Relaxed structures from a DFT study of these cases:
- an O vacancy with added H near the interface of amorphous HfO2 on amorphous SiO2
- an O vacancy near the interface of amorphous HfO2 on amorphous SiO2

They can include metastable forms and reference structures, such as a clean host or a free molecule. Learned potentials proposed many of the starting structures, and made any amorphous part.

A periodic cell (HHf40O149Si35, net moment 1 μB), relaxed in r2SCAN:
225
Lattice="11 0 0 0 11 0 0 0 24.3671" pbc="T T T"
O 7.04 3.685 0.067
Si 7.995 2.367 0.187
Hf 8.083 7.355 0.164
Hf 3.338 10.767 0.217
O 1.25 3.249 0.547
O 0.847 8.711 0.59
O 7.034 1.251 0.932
Hf 4.367 7.605 0.894
O 9.325 2.784 1.061
Hf 10.626 4.602 1.128
O 1.646 0.287 1.247
O 6.282 8.007 1.228
O 8.754 5.768 1.406
O 9.066 8.712 1.413
Hf 10.834 10.392 1.359
Hf 7.278 10.077 1.482
O 3.994 0.903 1.859
O 3.462 9.284 1.863
O 9.041 0.139 1.995
Hf 2.25 2.114 2.072
O 0.688 5.865 2.237
O 4.183 3.378 2.511
O 3.467 6.707 2.452
Hf 5.672 1.961 2.693
O 0.192 1.456 2.917
O 7.388 3.038 2.938
O 5.831 10.807 2.925
O 0.248 9.214 3.022
Hf 9.252 1.903 3.093
Hf 7.932 4.991 3.145
O 9.838 4.129 3.207
Hf 1.642 7.645 3.166
O 7.541 9.163 3.299
O 1.574 3.495 3.402
O 5.996 5.522 3.546
Hf 9.386 8.402 3.486
Hf 3.726 10.459 3.495
Hf 4.026 5.095 3.654
O 2.56 1.021 3.925
Hf 0.415 5.027 4.291
O 8.342 6.694 4.294
O 10.981 7.122 4.349
O 8.155 0.653 4.354
O 2.78 8.757 4.445
O 5.385 1.712 4.637
O 2.239 5.985 4.582
Hf 6.681 10.149 4.837
Hf 1.115 2.004 4.965
O 9.992 2.33 5.163
O 4.678 10.21 5.226
O 3.888 3.893 5.321
O 7.63 4.429 5.397
O 6.159 8.224 5.42
O 9.204 9.229 5.366
O 4.54 6.298 5.544
O 0.275 0.188 5.649
Hf 6.601 6.272 5.575
O 1.271 3.882 5.822
O 10.169 5.292 5.948
Hf 9.187 0.377 6.072
Hf 9.816 7.323 6.126
Hf 4.154 8.374 6.099
Hf 4.447 2.207 6.323
Hf 9.077 3.654 6.517
O 2.415 1.638 6.614
Hf 2.744 5.159 6.551
O 7.273 10.705 6.705
O 8.017 6.793 7.04
O 0.444 8.112 7.118
O 8.373 1.878 7.178
Hf 0.826 10.135 7.196
O 3.164 7.019 7.407
O 2.763 9.699 7.363
O 4.872 0.577 7.538
O 5.894 2.905 7.6
O 9.814 10.366 7.776
O 5.084 8.742 7.893
O 3.397 3.712 7.95
O 1.199 5.562 8.016
O 0.014 3.061 8.058
Hf 6.762 1.009 8.214
O 5.77 5.771 8.158
O 8.856 4.345 8.412
Hf 1.828 2.266 8.484
O 0.892 0.469 8.711
Hf 1.699 7.454 8.709
Hf 7.745 6.022 8.895
Hf 4.013 10.349 8.93
Hf 5.089 4.022 9.243
Hf 10.813 4.662 9.256
Hf 4.913 7.379 9.347
O 3.319 1.288 9.509
O 0.446 8.96 9.629
O 6.097 10.451 9.579
O 8.416 1.112 9.669
O 9.61 6.415 9.714
O 3.194 8.492 9.669
Hf 10.079 10.845 9.731
O 3.789 5.803 9.938
O 6.953 7.591 9.853
O 5.946 2.202 10.072
O 6.9 4.601 10.188
O 1.377 3.59 10.3
O 1.102 6.352 10.473
Hf 7.944 2.886 10.622
O 9.071 9.27 10.698
O 9.807 3.692 10.907
Hf 10.504 7.774 10.877
O 3.978 3.656 11.03
Hf 7.039 9.382 10.966
O 10.824 0.918 11.162
O 5.138 8.339 11.314
O 3.89 10.588 11.255
Hf 4.179 1.679 11.382
Hf 2.587 5.1 11.432
Hf 0.271 2.642 11.892
H 8.983 6.633 12.242
Si 4.168 9.312 12.197
O 7.307 10.882 12.194
O 2.353 1.885 12.34
O 7.801 2.437 12.487
O 0.237 7.811 12.667
O 5.383 1.55 12.931
O 1.001 4.388 12.983
O 3.468 5.918 13.014
O 7.285 8.211 13.028
O 2.894 8.711 12.997
Si 6.946 1.179 13.079
O 5.184 9.746 13.424
Si 8.392 7.114 13.52
Si 1.83 1.438 13.841
O 0.311 1.95 13.784
O 1.922 10.861 14.015
Si 0.054 7.595 14.244
Si 6.133 8.685 14.167
O 9.628 4.166 14.261
O 7.705 5.879 14.275
Si 0.233 4.551 14.444
Si 4.309 6.039 14.376
O 5.349 7.309 14.41
Si 2.312 9.364 14.378
O 9.457 7.841 14.486
O 7.388 0.915 14.611
O 5.069 4.615 14.606
O 0.404 6.127 14.753
O 2.79 2.162 14.898
O 1.006 8.644 14.985
Si 8.408 4.721 15.194
O 7.014 9.386 15.33
O 3.423 9.326 15.548
O 7.211 3.777 15.764
O 0.693 3.854 15.822
O 3.462 6.289 15.754
Si 7.641 10.856 15.78
Si 5.592 3.9 15.972
O 4.938 2.445 16.275
O 9.199 10.909 16.254
Si 3.387 1.999 16.388
O 9.166 5.37 16.457
O 3.089 0.514 16.918
O 0.305 1.425 16.869
Si 3.37 9.944 17.042
O 6.841 0.286 17.106
Si 0.89 2.939 17.132
O 5.062 4.816 17.22
Si 4.196 6.202 17.206
O 2.495 2.926 17.377
O 5.313 7.35 17.443
Si 9.997 0.657 17.465
O 4.777 9.836 17.742
Si 8.946 5.707 18.014
O 2.369 9.074 17.959
O 9.144 1.82 18.242
O 7.622 6.552 18.173
Si 6.172 10.372 18.236
O 3.09 6.482 18.354
O 0.158 3.474 18.48
O 10.205 6.562 18.526
Si 6.446 7.517 18.59
O 7.023 9.033 18.569
O 10.358 10.571 18.613
O 8.717 4.348 18.844
Si 2.605 7.887 19.049
Si 9.693 3.098 19.091
O 5.961 0.256 19.547
O 1.22 7.63 19.77
Si 10.682 7.237 19.907
O 5.912 7.097 20.061
Si 9.887 10.2 20.126
O 3.669 8.386 20.179
O 9.859 8.592 20.252
O 8.415 10.772 20.452
Si 7.017 0.527 20.721
O 9.697 2.836 20.7
O 7.212 2.115 20.804
O 10.5 6.158 21.103
Si 4.738 7.558 21.084
O 10.921 10.885 21.169
Si 8.374 2.855 21.648
O 3.94 6.29 21.691
O 7.852 4.335 22.018
O 6.343 10.999 22.078
O 5.435 8.509 22.218
Si 0.441 0.323 22.63
O 1.006 1.86 22.587
O 5.234 4.244 22.638
O 1.057 7.499 22.633
Si 10.695 6.561 22.666
O 2.624 4.107 22.758
Si 3.9 5.146 22.859
O 8.543 2.031 23.047
Si 6.161 9.722 23.02
O 1.738 10.271 22.956
Si 6.714 4.645 23.147
O 9.459 7.435 23.159
Si 2.009 2.788 23.488
O 6.796 6.177 23.56
Si 1.619 8.669 23.559
O 10.823 5.297 23.671
O 10.447 0.016 23.836
O 3.218 8.613 23.835
O 7.537 9.333 23.779
O 3.151 1.773 24.034
O 3.957 5.923 24.267
O 5.292 10.227 24.312

A periodic cell (HHf40O149Si35, net moment 1 μB), relaxed in r2SCAN:
225
Lattice="11 0 0 0 11 0 0 0 24.3671" pbc="T T T"
O 7.034 3.716 0.06
Hf 8.04 7.365 0.148
Si 7.977 2.39 0.184
Hf 3.327 10.782 0.212
O 1.217 3.274 0.556
O 0.827 8.754 0.597
O 6.997 1.284 0.92
Hf 4.332 7.611 0.895
O 9.296 2.813 1.073
Hf 10.598 4.614 1.149
O 1.65 0.297 1.247
O 6.246 8.015 1.204
O 9.038 8.742 1.379
Hf 10.821 10.447 1.393
O 8.718 5.855 1.502
Hf 7.248 10.104 1.461
O 3.988 0.913 1.862
O 3.452 9.299 1.866
O 8.986 0.164 1.965
Hf 2.235 2.119 2.067
O 0.663 5.869 2.265
O 4.149 3.399 2.522
O 3.444 6.719 2.466
Hf 5.645 1.976 2.695
O 0.14 1.372 2.881
O 5.831 10.812 2.926
O 7.365 3.037 2.972
O 0.189 9.17 2.999
Hf 9.222 1.894 3.102
O 9.813 4.129 3.22
Hf 7.907 4.99 3.231
Hf 1.621 7.66 3.188
O 7.516 9.131 3.27
O 1.494 3.453 3.405
Hf 9.322 8.301 3.374
Hf 3.727 10.469 3.495
Hf 4.004 5.111 3.681
O 5.98 5.509 3.656
O 2.529 1.011 3.909
O 8.157 0.606 4.348
Hf 0.391 4.997 4.313
O 8.35 6.691 4.33
O 10.918 7.126 4.36
O 2.746 8.769 4.448
O 5.328 1.712 4.622
O 2.184 5.997 4.581
Hf 6.675 10.089 4.838
Hf 1.112 1.965 4.996
O 10 2.314 5.155
O 4.684 10.174 5.213
O 3.855 3.908 5.324
O 9.243 9.128 5.271
O 7.671 4.442 5.459
O 6.149 8.167 5.454
O 4.464 6.305 5.567
O 0.284 0.154 5.712
Hf 6.532 6.217 5.72
O 1.253 3.878 5.817
O 10.181 5.324 5.988
Hf 9.196 0.345 6.06
Hf 4.109 8.368 6.122
Hf 9.816 7.326 6.154
Hf 4.435 2.223 6.33
O 2.422 1.661 6.606
Hf 9.138 3.626 6.586
Hf 2.717 5.176 6.591
O 7.28 10.666 6.68
O 8.372 1.851 7.13
O 8.082 6.82 7.064
O 0.383 8.044 7.164
Hf 0.788 10.083 7.296
O 2.747 9.714 7.357
O 4.872 0.575 7.516
O 3.144 7.02 7.462
O 5.902 2.902 7.582
O 9.749 10.329 7.762
O 3.401 3.721 7.941
O 5.07 8.749 7.881
O 10.988 3.101 8.008
O 1.181 5.552 8.017
O 5.821 5.775 8.013
Hf 6.761 1 8.195
Hf 1.812 2.28 8.491
O 8.806 4.268 8.481
O 0.813 0.555 8.672
Hf 1.661 7.455 8.829
Hf 7.752 6.018 8.908
Hf 4.019 10.345 8.92
Hf 5.093 4.009 9.236
Hf 10.832 4.66 9.287
Hf 4.894 7.364 9.324
O 3.298 1.262 9.486
O 8.407 1.163 9.63
O 9.646 6.424 9.567
O 0.471 9.134 9.551
O 6.099 10.458 9.555
O 3.198 8.491 9.692
Hf 10.051 10.845 9.732
O 6.931 7.575 9.816
O 3.857 5.759 9.936
O 5.946 2.203 10.04
O 6.853 4.636 10.189
O 1.371 3.514 10.281
O 1.149 6.206 10.519
Hf 7.959 2.924 10.576
O 9.026 9.266 10.592
Hf 10.531 7.784 10.782
O 9.822 3.704 10.936
Hf 7.045 9.371 10.943
O 3.98 3.612 10.999
O 10.777 0.887 11.2
O 3.915 10.568 11.239
O 5.144 8.307 11.283
Hf 4.193 1.648 11.367
Hf 2.607 5.05 11.461
Hf 0.267 2.604 11.903
H 9.052 6.545 12.169
Si 4.197 9.287 12.176
O 7.348 10.878 12.156
O 2.368 1.86 12.327
O 7.813 2.441 12.438
O 0.33 7.838 12.574
O 5.41 1.529 12.902
Si 6.981 1.174 13.037
O 1.057 4.338 12.984
O 3.504 5.909 13.007
O 7.323 8.168 12.957
O 2.938 8.695 12.994
Si 8.451 7.073 13.424
O 5.243 9.716 13.38
Si 1.865 1.428 13.84
O 0.34 1.92 13.797
O 1.994 10.857 14.022
Si 0.109 7.597 14.137
Si 6.197 8.653 14.118
O 7.751 5.864 14.218
O 9.672 4.149 14.265
Si 0.275 4.548 14.434
Si 4.351 6.033 14.364
O 5.401 7.292 14.394
O 9.508 7.827 14.374
Si 2.351 9.35 14.37
O 7.435 0.909 14.569
O 5.102 4.606 14.597
O 0.446 6.131 14.677
O 2.822 2.177 14.886
O 1.03 8.634 14.94
Si 8.441 4.73 15.171
O 7.083 9.365 15.27
O 3.453 9.298 15.549
O 3.5 6.29 15.739
Si 7.674 10.843 15.735
O 7.248 3.787 15.756
O 0.727 3.877 15.83
Si 5.627 3.9 15.966
O 4.97 2.445 16.271
O 9.219 10.909 16.25
Si 3.417 1.998 16.375
O 9.178 5.412 16.432
O 3.12 0.507 16.888
O 0.324 1.43 16.86
O 6.832 0.259 17.041
Si 3.385 9.935 17.033
Si 0.917 2.941 17.128
O 5.091 4.817 17.212
Si 4.228 6.204 17.193
O 2.522 2.914 17.374
O 5.347 7.348 17.434
Si 10.018 0.658 17.457
O 4.777 9.821 17.763
O 2.367 9.078 17.948
Si 8.967 5.715 17.998
O 9.161 1.815 18.239
O 7.648 6.557 18.204
Si 6.186 10.371 18.203
O 3.116 6.49 18.337
O 0.183 3.465 18.482
O 10.229 6.555 18.525
Si 6.466 7.525 18.591
O 7.043 9.041 18.556
O 10.382 10.579 18.613
O 8.739 4.344 18.808
Si 2.614 7.888 19.033
Si 9.711 3.098 19.081
O 5.993 0.284 19.497
O 1.24 7.611 19.77
Si 10.698 7.235 19.906
O 5.918 7.117 20.063
Si 9.9 10.206 20.121
O 3.669 8.395 20.168
O 9.885 8.597 20.247
O 8.424 10.769 20.442
Si 7.027 0.53 20.693
O 9.698 2.853 20.695
O 7.219 2.117 20.796
O 10.498 6.166 21.112
Si 4.732 7.567 21.075
O 10.912 10.899 21.182
Si 8.373 2.866 21.638
O 3.933 6.298 21.683
O 7.833 4.342 21.999
O 6.33 10.994 22.037
O 5.411 8.515 22.224
Si 0.428 0.344 22.641
O 0.993 1.882 22.592
O 5.211 4.245 22.635
Si 10.666 6.585 22.673
O 1.031 7.519 22.651
O 2.598 4.129 22.762
Si 3.883 5.158 22.853
O 8.537 2.054 23.049
Si 6.141 9.738 23.002
O 1.731 10.296 22.959
Si 6.696 4.651 23.128
O 9.422 7.456 23.146
Si 1.984 2.814 23.497
O 6.779 6.185 23.535
Si 1.595 8.697 23.568
O 10.769 5.331 23.701
O 3.197 8.631 23.841
O 7.512 9.347 23.769
O 10.445 0.047 23.858
O 3.125 1.808 24.064
O 3.939 5.932 24.263
O 5.282 10.266 24.293

A periodic cell (HHf40O149Si35, charge -1), relaxed in r2SCAN:
225
Lattice="11 0 0 0 11 0 0 0 24.3671" pbc="T T T"
O 7.041 3.668 0.044
Si 8.003 2.357 0.179
Hf 8.079 7.333 0.163
Hf 3.331 10.768 0.221
O 1.268 3.247 0.541
O 0.818 8.709 0.501
O 7.048 1.233 0.918
Hf 4.354 7.602 0.898
O 9.328 2.772 1.051
Hf 10.616 4.601 1.135
O 1.619 0.3 1.227
O 6.276 8.001 1.208
Hf 10.838 10.345 1.291
O 8.755 5.758 1.394
O 9.066 8.71 1.383
Hf 7.29 10.075 1.474
O 3.989 0.901 1.849
O 3.477 9.291 1.84
O 9.08 0.132 1.982
Hf 2.267 2.134 2.086
O 0.651 5.909 2.194
O 3.464 6.688 2.447
O 4.23 3.371 2.498
Hf 5.685 1.948 2.689
O 0.228 1.581 2.932
O 7.398 3.027 2.921
O 5.831 10.794 2.908
O 0.261 9.203 2.978
Hf 9.265 1.908 3.091
O 9.849 4.11 3.221
Hf 7.962 4.976 3.171
Hf 1.636 7.579 3.208
O 7.556 9.159 3.282
O 1.705 3.584 3.396
Hf 9.411 8.406 3.449
O 6.012 5.516 3.546
Hf 3.705 10.449 3.5
Hf 4.04 5.079 3.669
O 2.558 1.021 3.917
O 8.161 0.63 4.332
Hf 0.465 5.056 4.261
O 8.373 6.71 4.307
O 10.939 7.147 4.37
O 2.791 8.773 4.455
O 5.4 1.709 4.635
O 2.298 6.018 4.628
Hf 6.679 10.149 4.818
Hf 1.088 2.049 4.932
O 9.949 2.284 5.18
O 4.684 10.212 5.221
O 3.895 3.9 5.334
O 7.649 4.426 5.399
O 6.187 8.242 5.423
O 9.232 9.191 5.351
O 4.589 6.32 5.544
O 0.276 0.192 5.635
Hf 6.631 6.283 5.551
O 1.281 3.834 5.87
O 10.176 5.285 5.989
Hf 9.185 0.371 6.059
Hf 9.842 7.299 6.128
Hf 4.168 8.362 6.084
Hf 4.446 2.211 6.312
Hf 9.096 3.647 6.516
Hf 2.692 5.173 6.535
O 2.434 1.613 6.599
O 7.271 10.701 6.69
O 8.052 6.781 7.057
O 0.427 8.103 7.14
O 8.376 1.866 7.184
Hf 0.824 10.143 7.176
O 3.158 7.026 7.409
O 2.753 9.689 7.371
O 4.872 0.577 7.537
O 5.899 2.902 7.599
O 9.812 10.353 7.764
O 5.081 8.743 7.894
O 3.401 3.702 7.969
O 10.994 3.058 8.084
O 1.189 5.562 8.055
Hf 6.764 1.004 8.2
O 5.765 5.771 8.181
Hf 1.834 2.28 8.422
O 8.835 4.322 8.434
O 0.882 0.475 8.688
Hf 1.707 7.458 8.717
Hf 7.732 6.007 8.904
Hf 4 10.353 8.915
Hf 5.075 4.02 9.227
Hf 10.802 4.659 9.268
Hf 4.909 7.383 9.345
O 3.292 1.284 9.503
O 0.449 8.97 9.64
O 6.096 10.45 9.573
O 8.412 1.104 9.67
O 9.602 6.424 9.698
O 3.196 8.499 9.683
Hf 10.085 10.848 9.712
O 3.768 5.815 9.937
O 6.949 7.588 9.858
O 5.936 2.196 10.068
O 6.889 4.598 10.208
O 1.372 3.603 10.315
O 1.096 6.368 10.5
Hf 7.941 2.887 10.604
O 9.067 9.274 10.684
O 9.799 3.695 10.928
Hf 10.501 7.779 10.867
Hf 7.039 9.384 10.947
O 3.975 3.661 11.027
O 10.821 0.911 11.162
O 5.141 8.339 11.321
O 3.89 10.592 11.254
Hf 4.176 1.683 11.358
Hf 2.578 5.101 11.419
Hf 0.274 2.637 11.877
Si 4.164 9.314 12.19
O 7.292 10.867 12.205
O 2.354 1.879 12.338
H 8.984 6.62 12.254
O 7.789 2.429 12.471
O 0.208 7.848 12.672
O 5.368 1.548 12.924
O 0.997 4.384 12.983
O 3.462 5.917 13.014
O 7.282 8.204 13.029
O 2.885 8.714 12.991
Si 6.93 1.178 13.065
O 5.168 9.743 13.431
Si 8.386 7.109 13.524
Si 1.827 1.437 13.833
O 0.311 1.954 13.783
O 1.909 10.861 14.024
Si 0.04 7.601 14.243
Si 6.127 8.683 14.158
O 9.622 4.157 14.264
O 7.698 5.874 14.281
Si 0.228 4.548 14.434
Si 4.306 6.037 14.369
O 5.346 7.306 14.413
Si 2.304 9.362 14.373
O 9.443 7.836 14.503
O 7.37 0.926 14.605
O 5.068 4.614 14.605
O 0.389 6.128 14.738
O 2.787 2.157 14.897
O 1.003 8.637 14.991
Si 8.404 4.715 15.193
O 7.008 9.389 15.322
O 3.416 9.324 15.544
O 3.457 6.283 15.749
O 7.208 3.773 15.768
O 0.693 3.864 15.819
Si 7.634 10.861 15.763
Si 5.589 3.897 15.969
O 9.195 10.919 16.229
O 4.935 2.442 16.275
Si 3.384 1.995 16.384
O 9.166 5.361 16.455
O 3.089 0.512 16.922
O 0.305 1.427 16.855
Si 3.369 9.941 17.037
O 6.844 0.284 17.099
Si 0.889 2.942 17.121
O 5.059 4.812 17.218
Si 4.194 6.197 17.198
Si 9.995 0.657 17.444
O 2.493 2.924 17.373
O 5.309 7.348 17.431
O 4.779 9.832 17.732
Si 8.942 5.702 18.009
O 2.37 9.072 17.956
O 9.146 1.818 18.229
O 7.613 6.54 18.161
Si 6.175 10.367 18.226
O 3.089 6.476 18.347
O 0.157 3.473 18.472
O 10.195 6.564 18.519
Si 6.442 7.512 18.578
O 7.024 9.025 18.553
O 10.354 10.56 18.579
O 8.716 4.343 18.84
Si 2.604 7.881 19.043
Si 9.694 3.094 19.085
O 5.965 0.249 19.537
O 1.216 7.617 19.752
Si 10.678 7.232 19.905
O 5.907 7.092 20.046
Si 9.898 10.203 20.102
O 3.666 8.381 20.172
O 9.867 8.595 20.241
O 8.424 10.77 20.424
Si 7.026 0.521 20.709
O 9.703 2.829 20.69
O 7.222 2.109 20.785
O 10.486 6.15 21.091
Si 4.738 7.554 21.078
O 10.941 10.904 21.12
Si 8.379 2.848 21.64
O 3.942 6.283 21.676
O 7.853 4.326 21.999
O 6.36 10.991 22.062
O 5.441 8.511 22.195
Si 0.456 0.325 22.594
O 1.014 1.864 22.567
O 5.236 4.238 22.617
O 1.064 7.487 22.58
O 2.63 4.101 22.742
Si 10.702 6.543 22.661
Si 3.902 5.139 22.85
O 1.75 10.269 22.903
O 8.547 2.022 23.033
Si 6.162 9.72 23.013
Si 6.716 4.634 23.133
O 9.464 7.414 23.158
Si 2.017 2.783 23.484
O 6.799 6.167 23.535
Si 1.628 8.666 23.499
O 10.845 5.278 23.651
O 10.443 0.007 23.776
O 3.218 8.603 23.814
O 7.536 9.323 23.767
O 3.165 1.761 23.999
O 3.963 5.92 24.251
O 5.285 10.236 24.286

A periodic cell (HHf40O149Si35, charge -1), relaxed in r2SCAN:
225
Lattice="11 0 0 0 11 0 0 0 24.3671" pbc="T T T"
O 7.046 3.647 0.086
Si 8.042 2.347 0.183
Hf 8.045 7.349 0.173
Hf 3.274 10.715 0.282
O 0.803 8.606 0.504
O 1.195 3.271 0.575
O 7.089 1.196 0.891
Hf 4.339 7.568 0.961
O 9.351 2.792 1.071
Hf 10.607 4.65 1.153
O 1.542 0.233 1.323
O 8.727 5.724 1.336
O 6.257 8.021 1.283
Hf 10.797 10.209 1.273
O 9.062 8.665 1.468
Hf 7.344 10.085 1.54
O 3.959 0.839 1.886
O 3.434 9.255 1.898
O 9.141 0.159 2.003
Hf 2.243 2.124 2.091
O 0.595 5.938 2.33
O 4.193 3.294 2.417
O 3.407 6.688 2.504
Hf 5.681 1.909 2.654
O 7.422 2.918 2.913
O 5.868 10.795 2.905
O 0.299 1.713 3.032
Hf 7.828 4.907 3.037
O 0.235 9.107 3.01
Hf 9.325 1.914 3.131
O 9.819 4.161 3.216
Hf 1.656 7.628 3.307
O 1.818 3.695 3.385
O 5.879 5.404 3.441
O 7.661 9.254 3.388
Hf 3.707 10.463 3.538
Hf 3.848 4.937 3.602
Hf 9.401 8.291 3.594
O 2.596 1.068 3.962
O 8.236 6.649 4.035
O 8.283 0.621 4.409
Hf 0.356 5.057 4.372
O 2.759 8.813 4.505
O 5.44 1.711 4.611
O 10.945 7.119 4.562
O 2.204 6.028 4.651
Hf 6.697 10.21 4.874
Hf 1.158 2.066 5.025
O 10.016 2.41 5.207
O 4.707 10.247 5.217
O 3.922 3.92 5.334
O 7.575 4.419 5.252
O 6.162 8.275 5.346
Hf 6.573 6.323 5.389
O 9.32 8.99 5.506
O 0.325 0.234 5.639
O 4.555 6.329 5.635
O 1.285 3.942 5.82
O 10.113 5.308 6.051
Hf 9.272 0.378 6.155
Hf 4.176 8.409 6.179
Hf 4.504 2.22 6.317
Hf 8.933 3.675 6.478
O 2.482 1.686 6.624
Hf 2.804 5.232 6.632
Hf 9.893 7.274 6.601
O 7.379 10.645 6.737
O 7.86 6.674 6.953
Hf 1.011 10.138 7.137
O 8.419 1.857 7.189
O 0.656 8.15 7.21
O 2.952 9.859 7.189
O 4.961 0.612 7.499
O 3.176 7.078 7.531
O 6.002 2.899 7.569
O 9.981 10.364 7.794
O 5.136 8.756 7.918
O 0.073 2.98 8.041
O 3.461 3.736 7.952
O 1.255 5.529 8.003
Hf 6.834 0.959 8.26
O 8.832 4.315 8.393
O 5.629 5.747 8.442
Hf 1.88 2.264 8.537
O 1.149 0.348 8.737
O 9.814 6.773 8.654
Hf 4.027 10.444 8.923
Hf 7.747 6.043 8.962
Hf 1.656 7.377 8.991
Hf 10.773 4.629 9.143
Hf 5.198 3.89 9.22
Hf 4.801 7.429 9.367
O 3.473 1.411 9.519
O 3.104 8.732 9.577
O 6.064 10.467 9.574
O 8.47 1.02 9.669
O 6.884 7.611 9.84
O 0.366 8.828 9.836
Hf 10.244 10.629 9.782
O 6.016 2.14 10.09
O 3.254 6.23 10.074
O 6.971 4.488 10.157
O 1.416 3.522 10.282
O 0.701 6.083 10.482
Hf 8.032 2.796 10.619
H 8.899 5.968 10.598
O 8.982 9.226 10.63
O 9.866 3.619 10.827
Hf 10.131 7.467 10.902
O 4.026 3.803 10.963
Hf 7.013 9.386 10.987
O 10.906 0.876 11.12
O 5.043 8.404 11.286
O 3.911 10.713 11.331
Hf 4.224 1.774 11.434
Hf 2.469 5.086 11.483
Hf 0.289 2.606 11.867
Si 4.148 9.391 12.224
O 7.256 10.923 12.177
O 2.401 1.989 12.365
O 7.918 2.418 12.508
O 0.269 7.703 12.509
O 7.216 8.266 12.935
O 5.446 1.681 12.966
O 0.952 4.375 12.995
O 2.871 8.745 12.977
Si 6.99 1.213 13.094
O 3.381 5.916 13.053
Si 8.482 7.151 13.139
O 5.16 9.756 13.473
O 0.326 1.91 13.767
Si 1.864 1.486 13.851
O 7.73 5.919 13.977
O 2.062 10.924 14.021
Si 10.988 7.62 14.091
Si 6.15 8.662 14.137
O 9.626 4.199 14.329
O 9.405 7.873 14.334
Si 4.272 6.06 14.378
O 5.336 7.302 14.395
Si 2.273 9.383 14.352
Si 0.211 4.615 14.459
O 7.417 0.901 14.62
O 5.002 4.62 14.595
O 0.396 6.193 14.728
O 0.894 8.732 14.829
O 2.794 2.235 14.918
Si 8.344 4.889 15.063
O 7.025 9.357 15.316
O 3.315 9.261 15.585
O 7.2 3.887 15.674
O 0.7 3.907 15.837
O 3.479 6.327 15.791
Si 7.658 10.813 15.762
Si 5.594 3.929 15.939
O 9.216 10.872 16.244
O 4.976 2.458 16.265
Si 3.425 2.018 16.385
O 8.948 5.669 16.352
O 0.326 1.427 16.824
O 3.156 0.519 16.893
Si 3.359 9.939 17.045
O 6.85 0.247 17.089
Si 0.915 2.942 17.108
O 5.065 4.809 17.218
Si 4.26 6.229 17.212
Si 10.034 0.631 17.426
O 2.515 2.918 17.386
O 5.459 7.299 17.425
O 4.781 9.775 17.723
Si 8.936 5.742 17.95
O 2.36 9.143 18.039
O 9.174 1.763 18.236
Si 6.167 10.351 18.22
O 3.195 6.568 18.385
O 0.193 3.431 18.481
O 10.269 6.486 18.471
O 7.714 6.569 18.512
O 8.735 4.288 18.613
O 7.027 9.039 18.619
O 10.425 10.549 18.573
Si 6.473 7.518 18.667
Si 9.701 3.083 19.025
Si 2.611 7.924 19.089
O 5.966 0.256 19.524
O 1.222 7.564 19.755
Si 10.677 7.193 19.859
O 5.818 7.125 20.094
Si 9.921 10.178 20.072
O 9.87 8.568 20.183
O 3.596 8.423 20.294
O 8.457 10.779 20.399
O 9.661 2.91 20.649
Si 7.044 0.501 20.688
O 7.213 2.092 20.809
O 10.441 6.149 21.084
O 10.954 10.849 21.135
Si 4.684 7.569 21.151
Si 8.365 2.87 21.628
O 3.909 6.284 21.763
O 7.802 4.331 22.022
O 6.4 10.947 22.046
O 5.427 8.488 22.28
O 1.03 7.495 22.545
Si 0.438 0.28 22.61
O 0.982 1.827 22.613
Si 10.658 6.567 22.642
O 5.202 4.215 22.689
O 2.6 4.075 22.794
Si 3.87 5.122 22.913
O 8.592 2.061 23.032
Si 6.137 9.734 23.046
O 1.747 10.242 22.959
Si 6.688 4.618 23.179
O 9.418 7.434 23.156
Si 1.952 2.776 23.535
Si 1.625 8.617 23.506
O 6.755 6.149 23.608
O 10.828 5.335 23.681
O 7.5 9.343 23.844
O 10.417 10.928 23.781
O 3.203 8.551 23.866
O 3.06 1.762 24.152
O 3.928 5.877 24.334
O 5.212 10.285 24.262
